Relaxed structures from a DFT study of Ga on Ge's site at the 90° Shockley partial in Ge (Fd-3m)

They can include metastable forms and reference structures, such as a clean host or a free molecule. Learned potentials proposed many of the starting structures, and made any amorphous part.

The defect in the dipole's cell (GaGe575, charge -1), relaxed in r2SCAN:
576
Lattice="19.6782 -19.7375 0.0104 21.9969 19.7375 -0.0297 0 0 16.0607" pbc="T T T"
Ge 20.504 -16.855 0.015
Ge 22.785 -16.016 0.013
Ge 15.735 -13.565 0.012
Ge 22.696 -13.558 0.009
Ge 18.053 -12.736 0.014
Ge 24.975 -12.69 0.006
Ge 11.008 -10.298 0.016
Ge 18.023 -10.269 0.01
Ge 24.951 -10.247 0.002
Ge 20.344 -9.449 0.007
Ge 20.377 -6.986 0.008
Ge 15.733 -6.16 0.002
Ge 22.702 -6.162 0.002
Ge 29.581 -6.183 0.007
Ge 8.612 -6.144 0.009
Ge 15.835 -3.69 0.002
Ge 22.801 -3.7 0.01
Ge 29.595 -3.733 0.021
Ge 3.829 -2.877 0.021
Ge 18.208 -2.88 0.001
Ge 25.129 -2.879 -0.005
Ge 18.524 -0.427 0.009
Ge 1.127 0.415 0.031
Ge 35.523 2.817 0.004
Ge 7.673 2.918 -0.005
Ge 21.154 2.869 0
Ge 14.358 3.019 0.016
Ge 30.619 3.586 0.04
Ge 23.502 3.701 -0.002
Ge 37.825 3.705 -0.004
Ge 16.661 3.765 0.002
Ge 30.649 6.088 0.014
Ge 16.72 6.202 0.005
Ge 23.609 6.163 -0.002
Ge 32.998 6.934 -0.011
Ge 19.026 7.007 -0.002
Ge 25.951 6.975 0
Ge 25.981 9.444 -0.003
Ge 12.159 9.453 -0.012
Ge 19.045 9.455 0
Ge 14.456 10.258 0.023
Ge 21.349 10.282 -0.008
Ge 28.315 10.26 0.009
Ge 21.313 12.74 -0.01
Ge 28.289 12.738 -0.005
Ge 16.716 13.507 -0.015
Ge 23.618 13.565 -0.012
Ge 23.523 16.026 -0.013
Ge 18.899 16.834 -0.011
Ge 31.915 -2.99 0.146
Ge 3.494 -0.413 0.082
Ge 7.95 0.45 0.071
Ge 14.427 12.691 0.051
Ge 13.926 0.64 0.274
Ge 32.479 -0.648 0.679
Ge 11.605 0.649 1.304
Ge 34.789 -0.633 1.723
Ge 11.043 3.001 1.841
Ge 12.197 -6.083 1.943
Ge 12.233 -3.578 1.874
Ge 24.343 0.405 1.934
Ge 8.717 7.072 1.937
Ge 17.046 -16.854 2.022
Ge 19.339 -16.014 2.024
Ge 19.236 -13.556 2.018
Ge 26.126 -13.524 1.998
Ge 14.503 -12.796 2.018
Ge 21.538 -12.729 2.015
Ge 14.502 -10.299 2.011
Ge 21.506 -10.272 2.011
Ge 28.378 -10.244 1.98
Ge 16.841 -9.464 2.019
Ge 30.692 -9.49 2.001
Ge 9.838 -9.438 2.025
Ge 23.809 -9.436 2.011
Ge 30.679 -7.071 2.003
Ge 16.876 -6.984 2.022
Ge 23.838 -6.984 2.01
Ge 9.844 -6.927 2.012
Ge 19.221 -6.17 2.017
Ge 26.149 -6.166 2
Ge 5.035 -3.687 2.034
Ge 19.323 -3.702 2.023
Ge 26.237 -3.711 2.004
Ge 35.22 -3.022 2.009
Ge 21.671 -2.876 2.011
Ge 28.553 -2.914 2.045
Ge 7.356 -2.826 2.043
Ge 14.677 -2.818 1.986
Ge 28.804 -0.45 1.955
Ge 21.969 -0.42 1.99
Ge 17.493 0.423 2.038
Ge 39.367 0.419 1.987
Ge 4.264 2.888 2.014
Ge 17.72 2.88 2.014
Ge 24.659 2.859 1.994
Ge 34.169 3.528 2
Ge 27.053 3.649 1.989
Ge 20.042 3.705 2.009
Ge 6.509 3.771 1.98
Ge 13.274 3.896 1.998
Ge 27.126 6.13 1.997
Ge 34.159 6.05 1.993
Ge 20.145 6.163 2.006
Ge 13.3 6.3 2.012
Ge 29.49 6.921 2.038
Ge 15.609 7.036 2.014
Ge 22.465 6.995 2.003
Ge 29.506 9.426 2.014
Ge 15.609 9.463 2.025
Ge 22.498 9.457 2.003
Ge 17.903 10.281 2.008
Ge 24.82 10.282 2.001
Ge 17.863 12.725 2.006
Ge 24.794 12.749 1.999
Ge 20.151 13.555 2
Ge 27.115 13.581 2.002
Ge 20.055 16.006 1.994
Ge 22.333 16.847 1.994
Ge 22.017 19.31 2.003
Ge 32.968 -6.279 2.101
Ge 15.179 -0.387 2.084
Ge 4.669 0.436 2.088
Ge 31.708 2.759 2.113
Ge 32.952 -3.854 2.158
Ge 7.084 -0.354 2.196
Ge 31.099 0.349 2.415
Ge 11.741 -0.357 3.608
Ge 35.756 0.348 3.827
Ge 11.131 -2.765 3.91
Ge 38.172 -0.439 3.936
Ge 27.665 0.381 3.935
Ge 9.888 3.856 3.862
Ge 9.873 6.28 3.921
Ge 20.514 -16.849 4.031
Ge 22.792 -16.007 4.032
Ge 15.727 -13.585 4.021
Ge 22.692 -13.557 4.023
Ge 18.047 -12.751 4.023
Ge 24.979 -12.724 4.017
Ge 11.006 -10.305 4.028
Ge 18.023 -10.283 4.021
Ge 24.942 -10.28 4.015
Ge 20.345 -9.459 4.019
Ge 27.234 -9.461 3.998
Ge 13.334 -9.43 4.009
Ge 20.379 -6.997 4.019
Ge 27.235 -7.033 4.009
Ge 13.35 -6.925 3.986
Ge 29.547 -6.305 4.013
Ge 22.699 -6.165 4.016
Ge 8.682 -6.055 4.031
Ge 15.713 -6.132 4.027
Ge 29.567 -3.899 4.027
Ge 36.333 -3.772 4.043
Ge 22.801 -3.708 4.012
Ge 15.785 -3.649 4.034
Ge 8.67 -3.533 4.023
Ge 3.802 -2.886 4.031
Ge 18.178 -2.864 4.029
Ge 25.125 -2.886 4.008
Ge 3.476 -0.422 4.037
Ge 25.35 -0.428 3.983
Ge 1.149 0.426 4.011
Ge 20.874 0.416 4.032
Ge 28.16 2.813 4.035
Ge 35.485 2.82 3.98
Ge 14.296 2.904 3.981
Ge 21.166 2.871 4.013
Ge 7.622 3.018 4.014
Ge 16.607 3.711 4.018
Ge 23.515 3.7 4.001
Ge 37.807 3.683 3.989
Ge 16.699 6.165 4.02
Ge 23.621 6.168 4.005
Ge 32.996 6.922 4.011
Ge 19.009 6.983 4.012
Ge 25.965 6.985 4
Ge 12.161 7.074 4.015
Ge 19.036 9.435 4.011
Ge 12.151 9.493 4.021
Ge 26 9.464 4.003
Ge 14.465 10.247 4.041
Ge 21.339 10.271 4.011
Ge 28.34 10.296 4.013
Ge 21.305 12.728 4.008
Ge 28.337 12.793 4.005
Ge 16.716 13.523 4.024
Ge 23.608 13.554 4.005
Ge 23.506 16.012 3.999
Ge 18.9 16.846 3.999
Ge 18.501 -0.411 4.086
Ge 14.037 0.443 4.063
Ge 30.607 3.572 4.149
Ge 30.642 6.078 4.08
Ge 14.445 12.67 4.076
Ge 31.799 -3.007 4.184
Ge 8.05 0.629 4.3
Ge 31.233 -0.654 4.72
Ge 10.36 0.64 5.342
Ge 28.912 -0.645 5.748
Ge 39.348 0.409 5.942
Ge 10.922 2.982 5.87
Ge 17.016 -16.865 6.033
Ge 19.319 -16.028 6.036
Ge 19.224 -13.567 6.035
Ge 26.124 -13.508 6.039
Ge 14.551 -12.743 6.028
Ge 21.529 -12.741 6.033
Ge 14.527 -10.264 6.014
Ge 21.495 -10.283 6.03
Ge 28.385 -10.254 6.002
Ge 23.798 -9.455 6.023
Ge 30.686 -9.457 6.038
Ge 9.837 -9.444 6.037
Ge 16.86 -9.448 6.026
Ge 16.891 -6.978 6.022
Ge 23.82 -7.006 6.025
Ge 9.843 -6.938 6.034
Ge 19.233 -6.167 6.025
Ge 26.126 -6.202 6.02
Ge 12.192 -6.091 6.01
Ge 26.183 -3.764 6.021
Ge 5.016 -3.71 6.028
Ge 19.338 -3.705 6.021
Ge 12.22 -3.588 5.986
Ge 28.489 -3.026 6.007
Ge 21.684 -2.875 6.02
Ge 35.168 -2.924 6.029
Ge 7.318 -2.822 6.02
Ge 34.889 -0.455 5.953
Ge 21.986 -0.422 6.032
Ge 24.321 0.422 6.013
Ge 4.271 2.901 6.029
Ge 17.706 2.873 6.028
Ge 24.635 2.876 6.02
Ge 13.234 3.74 5.996
Ge 20.039 3.697 6.019
Ge 27.006 3.693 6.018
Ge 34.311 3.661 6.026
Ge 6.521 3.795 6.043
Ge 34.229 6.138 6.014
Ge 13.268 6.185 6.004
Ge 20.143 6.16 6.02
Ge 27.108 6.161 6.019
Ge 15.574 6.991 6.028
Ge 22.468 6.984 6.015
Ge 8.733 7.051 5.956
Ge 15.592 9.431 6.045
Ge 22.498 9.447 6.016
Ge 29.496 9.452 6.029
Ge 17.895 10.248 6.019
Ge 24.82 10.268 6.014
Ge 17.867 12.69 6.016
Ge 24.788 12.734 6.01
Ge 20.147 13.556 6.013
Ge 27.107 13.562 6.011
Ge 20.062 16.015 6.008
Ge 22.342 16.852 6.007
Ge 22.037 19.319 5.981
Ge 30.675 -7.035 6.051
Ge 32.976 -6.265 6.09
Ge 32.949 -3.843 6.149
Ge 14.632 -2.816 6.069
Ge 6.804 -0.384 6.129
Ge 4.501 0.433 6.068
Ge 17.322 0.428 6.096
Ge 31.988 2.794 6.138
Ge 29.464 6.964 6.052
Ge 14.896 -0.348 6.203
Ge 32.609 0.38 6.439
Ge 10.229 -0.389 7.62
Ge 27.947 0.353 7.848
Ge 10.851 -2.802 7.917
Ge 36.036 0.378 7.926
Ge 9.89 3.843 7.911
Ge 20.504 -16.855 8.046
Ge 22.785 -16.016 8.044
Ge 15.734 -13.566 8.043
Ge 22.696 -13.558 8.04
Ge 18.052 -12.737 8.044
Ge 24.975 -12.69 8.037
Ge 11.008 -10.298 8.046
Ge 18.023 -10.269 8.04
Ge 24.951 -10.247 8.035
Ge 13.345 -9.455 8.024
Ge 20.344 -9.449 8.038
Ge 27.252 -9.426 8.011
Ge 13.378 -6.967 8.001
Ge 20.377 -6.986 8.038
Ge 27.274 -6.986 8.031
Ge 15.733 -6.16 8.033
Ge 22.702 -6.162 8.035
Ge 8.612 -6.144 8.04
Ge 36.331 -3.796 8.007
Ge 8.528 -3.668 8.029
Ge 15.835 -3.69 8.033
Ge 22.801 -3.7 8.029
Ge 18.208 -2.88 8.033
Ge 25.13 -2.88 8.025
Ge 18.524 -0.427 8.04
Ge 25.523 -0.434 7.955
Ge 38.341 -0.436 7.985
Ge 20.859 0.416 8.02
Ge 28.206 2.817 7.98
Ge 35.523 2.816 8.035
Ge 7.673 2.919 8.025
Ge 21.154 2.869 8.031
Ge 14.358 3.018 8.046
Ge 23.502 3.701 8.03
Ge 37.824 3.705 8.026
Ge 16.661 3.765 8.033
Ge 30.649 6.086 8.043
Ge 16.72 6.202 8.036
Ge 23.609 6.163 8.029
Ge 9.866 6.264 7.965
Ge 32.998 6.933 8.02
Ge 12.166 7.033 8.005
Ge 19.026 7.007 8.029
Ge 25.951 6.975 8.031
Ge 25.981 9.444 8.028
Ge 12.16 9.452 8.013
Ge 19.045 9.455 8.032
Ge 21.349 10.282 8.023
Ge 28.315 10.26 8.04
Ge 21.313 12.74 8.021
Ge 28.289 12.738 8.026
Ge 16.717 13.506 8.014
Ge 23.618 13.566 8.019
Ge 23.523 16.026 8.017
Ge 18.9 16.834 8.011
Ge 29.581 -6.182 8.058
Ge 29.595 -3.732 8.064
Ge 3.829 -2.876 8.051
Ge 3.494 -0.413 8.112
Ge 1.127 0.415 8.062
Ge 7.95 0.45 8.102
Ge 30.62 3.584 8.069
Ge 14.456 10.258 8.052
Ge 14.427 12.691 8.093
Ge 31.917 -2.995 8.195
Ge 13.926 0.641 8.305
Ge 32.476 -0.65 8.719
Ge 11.606 0.65 9.334
Ge 34.79 -0.638 9.754
Ge 12.234 -3.577 9.905
Ge 11.043 3.002 9.871
Ge 19.235 -13.557 10.048
Ge 26.125 -13.526 10.029
Ge 14.503 -12.796 10.049
Ge 21.537 -12.73 10.045
Ge 14.503 -10.299 10.041
Ge 21.506 -10.272 10.042
Ge 28.379 -10.246 10.014
Ge 16.841 -9.463 10.05
Ge 30.695 -9.496 10.025
Ge 23.808 -9.434 10.044
Ge 23.845 -6.981 10.041
Ge 9.844 -6.928 10.043
Ge 19.223 -6.17 10.048
Ge 26.154 -6.158 10.042
Ge 12.198 -6.083 9.973
Ge 26.254 -3.7 10.023
Ge 35.228 -3.026 10.031
Ge 21.681 -2.877 10.041
Ge 14.679 -2.817 10.018
Ge 28.798 -0.461 9.974
Ge 21.973 -0.422 10.02
Ge 24.347 0.402 9.969
Ge 39.365 0.418 10.018
Ge 4.263 2.887 10.045
Ge 17.72 2.881 10.045
Ge 24.661 2.857 10.024
Ge 34.167 3.526 10.03
Ge 27.056 3.642 10.02
Ge 20.042 3.705 10.041
Ge 6.508 3.77 10.01
Ge 13.273 3.898 10.027
Ge 34.159 6.049 10.023
Ge 27.128 6.125 10.027
Ge 20.145 6.163 10.037
Ge 13.298 6.303 10.041
Ge 15.607 7.037 10.044
Ge 22.466 6.994 10.035
Ge 8.716 7.07 9.967
Ge 29.507 9.424 10.045
Ge 22.498 9.457 10.034
Ge 17.9 10.282 10.038
Ge 24.82 10.281 10.033
Ge 17.861 12.726 10.038
Ge 24.793 12.748 10.031
Ge 20.149 13.555 10.03
Ge 27.114 13.581 10.033
Ge 20.051 16.006 10.022
Ge 22.329 16.847 10.022
Ge 22.014 19.309 10.032
Ge 17.045 -16.855 10.053
Ge 19.338 -16.015 10.054
Ge 9.838 -9.438 10.056
Ge 30.673 -7.083 10.053
Ge 16.878 -6.983 10.052
Ge 32.959 -6.272 10.134
Ge 5.033 -3.688 10.065
Ge 19.331 -3.702 10.051
Ge 28.566 -2.915 10.093
Ge 7.355 -2.826 10.074
Ge 15.179 -0.386 10.115
Ge 4.668 0.435 10.119
Ge 17.494 0.423 10.069
Ge 31.707 2.751 10.143
Ge 29.491 6.919 10.068
Ge 15.607 9.465 10.057
Ge 32.962 -3.845 10.212
Ge 7.084 -0.355 10.227
Ge 31.09 0.345 10.452
Ge 11.741 -0.357 11.638
Ge 11.131 -2.765 11.94
Ge 35.754 0.347 11.858
Ge 9.887 3.856 11.892
Ge 24.974 -12.731 12.047
Ge 24.937 -10.29 12.045
Ge 20.345 -9.459 12.05
Ge 27.224 -9.467 12.028
Ge 13.335 -9.43 12.039
Ge 20.382 -6.996 12.049
Ge 27.252 -7.046 12.04
Ge 13.352 -6.924 12.016
Ge 29.543 -6.284 12.039
Ge 22.702 -6.165 12.047
Ga 29.568 -3.91 12.048
Ge 22.813 -3.707 12.043
Ge 25.14 -2.891 12.037
Ge 25.36 -0.433 12.014
Ge 38.17 -0.44 11.966
Ge 1.147 0.423 12.041
Ge 27.677 0.37 11.968
Ge 35.484 2.819 12.01
Ge 14.294 2.908 12.012
Ge 21.168 2.87 12.044
Ge 7.621 3.017 12.045
Ge 16.607 3.712 12.048
Ge 23.518 3.697 12.033
Ge 37.806 3.683 12.02
Ge 16.697 6.166 12.05
Ge 23.622 6.165 12.036
Ge 9.872 6.279 11.951
Ge 32.997 6.922 12.041
Ge 19.007 6.984 12.043
Ge 25.967 6.979 12.031
Ge 12.16 7.074 12.045
Ge 19.033 9.436 12.041
Ge 26.001 9.459 12.034
Ge 21.337 10.271 12.042
Ge 28.34 10.294 12.043
Ge 21.303 12.728 12.039
Ge 28.337 12.791 12.035
Ge 23.606 13.554 12.036
Ge 23.502 16.011 12.03
Ge 18.899 16.845 12.029
Ge 20.511 -16.852 12.061
Ge 22.789 -16.011 12.062
Ge 15.727 -13.585 12.051
Ge 22.688 -13.562 12.054
Ge 18.047 -12.751 12.053
Ge 11.007 -10.306 12.058
Ge 18.024 -10.283 12.051
Ge 8.682 -6.056 12.061
Ge 15.715 -6.131 12.057
Ge 36.332 -3.77 12.074
Ge 15.79 -3.649 12.065
Ge 8.67 -3.534 12.054
Ge 3.799 -2.888 12.061
Ge 18.186 -2.864 12.06
Ge 3.474 -0.423 12.067
Ge 18.504 -0.411 12.116
Ge 14.036 0.445 12.094
Ge 20.878 0.414 12.063
Ge 28.164 2.803 12.067
Ge 30.644 6.075 12.11
Ge 12.149 9.493 12.052
Ge 14.462 10.251 12.071
Ge 14.439 12.673 12.106
Ge 16.712 13.524 12.055
Ge 31.778 -3.025 12.216
Ge 30.608 3.569 12.178
Ge 8.05 0.628 12.331
Ge 31.248 -0.672 12.751
Ge 10.36 0.641 13.372
Ge 28.919 -0.667 13.783
Ge 10.921 2.983 13.9
Ge 14.528 -10.263 14.044
Ge 28.386 -10.256 14.028
Ge 26.13 -6.194 14.039
Ge 12.192 -6.091 14.04
Ge 12.221 -3.588 14.015
Ge 28.501 -3.045 14.019
Ge 7.316 -2.823 14.05
Ge 34.887 -0.455 13.985
Ge 24.327 0.418 14.042
Ge 39.346 0.408 13.972
Ge 13.233 3.743 14.028
Ge 20.039 3.697 14.049
Ge 34.23 6.139 14.044
Ge 13.266 6.188 14.036
Ge 20.143 6.159 14.049
Ge 8.732 7.049 13.987
Ge 22.468 6.983 14.045
Ge 22.497 9.446 14.045
Ge 24.82 10.266 14.043
Ge 17.865 12.691 14.046
Ge 24.788 12.733 14.04
Ge 20.145 13.556 14.044
Ge 27.106 13.561 14.041
Ge 20.057 16.014 14.041
Ge 22.338 16.851 14.039
Ge 22.035 19.318 14.013
Ge 17.015 -16.865 14.063
Ge 19.318 -16.029 14.067
Ge 19.223 -13.568 14.065
Ge 26.123 -13.51 14.069
Ge 14.552 -12.742 14.058
Ge 21.528 -12.741 14.063
Ge 21.495 -10.284 14.061
Ge 23.798 -9.455 14.051
Ge 30.688 -9.461 14.074
Ge 9.837 -9.445 14.067
Ge 16.861 -9.447 14.056
Ge 16.894 -6.977 14.053
Ge 23.826 -7.006 14.055
Ge 30.668 -7.045 14.058
Ge 9.844 -6.939 14.064
Ge 32.966 -6.258 14.118
Ge 19.236 -6.167 14.054
Ge 26.196 -3.754 14.063
Ge 5.015 -3.71 14.058
Ge 19.346 -3.705 14.053
Ge 21.694 -2.876 14.052
Ge 35.175 -2.924 14.067
Ge 14.634 -2.816 14.097
Ge 21.991 -0.423 14.064
Ge 4.5 0.432 14.098
Ge 17.323 0.428 14.125
Ge 4.269 2.9 14.059
Ge 17.706 2.873 14.058
Ge 24.638 2.872 14.052
Ge 27.011 3.684 14.051
Ge 34.312 3.663 14.056
Ge 6.519 3.793 14.073
Ge 27.11 6.154 14.051
Ge 15.573 6.992 14.059
Ge 29.465 6.961 14.082
Ge 15.59 9.432 14.074
Ge 29.497 9.45 14.059
Ge 17.892 10.249 14.05
Ge 32.958 -3.833 14.161
Ge 6.803 -0.384 14.159
Ge 14.896 -0.347 14.233
Ge 31.989 2.799 14.171
Ge 32.606 0.387 14.463
Ge 10.229 -0.39 15.65
Ge 10.851 -2.803 15.946
Ge 27.955 0.343 15.87
Ge 9.89 3.843 15.942
Ge 27.252 -9.426 16.036
Ge 13.378 -6.966 16.031
Ge 27.273 -6.985 16.049
Ge 36.33 -3.795 16.045
Ge 25.527 -0.435 15.988
Ge 38.341 -0.437 16.018
Ge 20.859 0.416 16.048
Ge 36.037 0.379 15.955
Ge 28.207 2.81 16.02
Ge 9.866 6.264 15.996
Ge 12.166 7.034 16.042
Ge 13.345 -9.455 16.055
Ge 8.528 -3.668 16.058
